Relaxed crystal structures

Fe3OsSb8 (P2/m), relaxed in r2SCAN:
{"group": "P2/m", "cell": {"a": 5.85, "b": 3.265, "c": 13.208, "beta": 89.96}, "sites": [["Fe", "1a", 0, 0, 0], ["Fe", "2n", 0.4996, 0.5, 0.7523], ["Os", "1c", 0, 0, 0.5], ["Sb", "2m", 0.1916, 0, 0.6817], ["Sb", "2m", 0.1897, 0, 0.1774], ["Sb", "2n", 0.3101, 0.5, 0.929], ["Sb", "2n", 0.3187, 0.5, 0.4259]]}

Mn2FeSb2 (Pnma), relaxed in r2SCAN:
{"group": "Pnma", "cell": {"a": 7.587, "b": 5.68, "c": 8.424}, "sites": [["Mn", "8d", 0.2333, 0.0027, 0.1392], ["Fe", "4c", 0.8907, 0.25, 0.1435], ["Sb", "4c", 0.5598, 0.25, 0.0901], ["Sb", "4c", 0.5869, 0.25, 0.6251]]}

Fe5Sb4 (P63/mmc), relaxed in r2SCAN:
{"group": "P6_3/mmc", "cell": {"a": 8.4, "c": 5.211}, "sites": [["Fe", "2a", 0, 0, 0], ["Fe", "6g", 0.5, 0, 0], ["Fe", "2c", "1/3", "2/3", 0.25], ["Sb", "2d", "2/3", "1/3", 0.25], ["Sb", "6h", 0.1544, 0.3088, 0.25]]}

Mn4FeSb4 (Imm2), relaxed in r2SCAN:
{"group": "Imm2", "cell": {"a": 4.304, "b": 11.471, "c": 7.234}, "sites": [["Mn", "4d", 0, 0.1327, -0.0085], ["Mn", "4d", 0, 0.3809, 0], ["Fe", "2a", 0, 0, 0.673], ["Sb", "2a", 0, 0, 0.31], ["Sb", "2b", 0, 0.5, 0.3576], ["Sb", "4d", 0, 0.2475, 0.6575]]}

Mn6Fe3Sb8 (C2), relaxed in r2SCAN:
{"group": "C2", "cell": {"a": 8.385, "b": 14.523, "c": 5.597, "beta": 90.47}, "sites": [["Fe", "2a", 0, 0.075, 0], ["Fe", "4c", 0.2428, -0.0044, 0.2345], ["Mn", "4c", 0.2497, -0.0081, 0.7487], ["Mn", "4c", 0.0035, 0.2413, 0.2497], ["Mn", "4c", -0.0019, 0.7415, 0.262], ["Sb", "2a", 0, 0.41, 0], ["Sb", "2a", 0, 0.8989, 0], ["Sb", "4c", 0.2664, 0.1617, 0.0013], ["Sb", "2b", 0, 0.0758, 0.5], ["Sb", "2b", 0, 0.5725, 0.5], ["Sb", "4c", 0.2496, 0.3282, 0.5116]]}

Mn4FeSb5 (C2221), relaxed in r2SCAN:
{"group": "C222_1", "cell": {"a": 20.759, "b": 7.199, "c": 5.633}, "sites": [["Fe", "4a", 0.2007, 0, 0], ["Mn", "4a", -0.0014, 0, 0], ["Mn", "4a", 0.3997, 0, 0], ["Mn", "4a", 0.6002, 0, 0], ["Mn", "4a", 0.8008, 0, 0], ["Sb", "4b", 0, 0.333, 0.25], ["Sb", "8c", 0.2013, 0.3322, 0.2493], ["Sb", "8c", 0.3987, 0.3342, 0.2565]]}
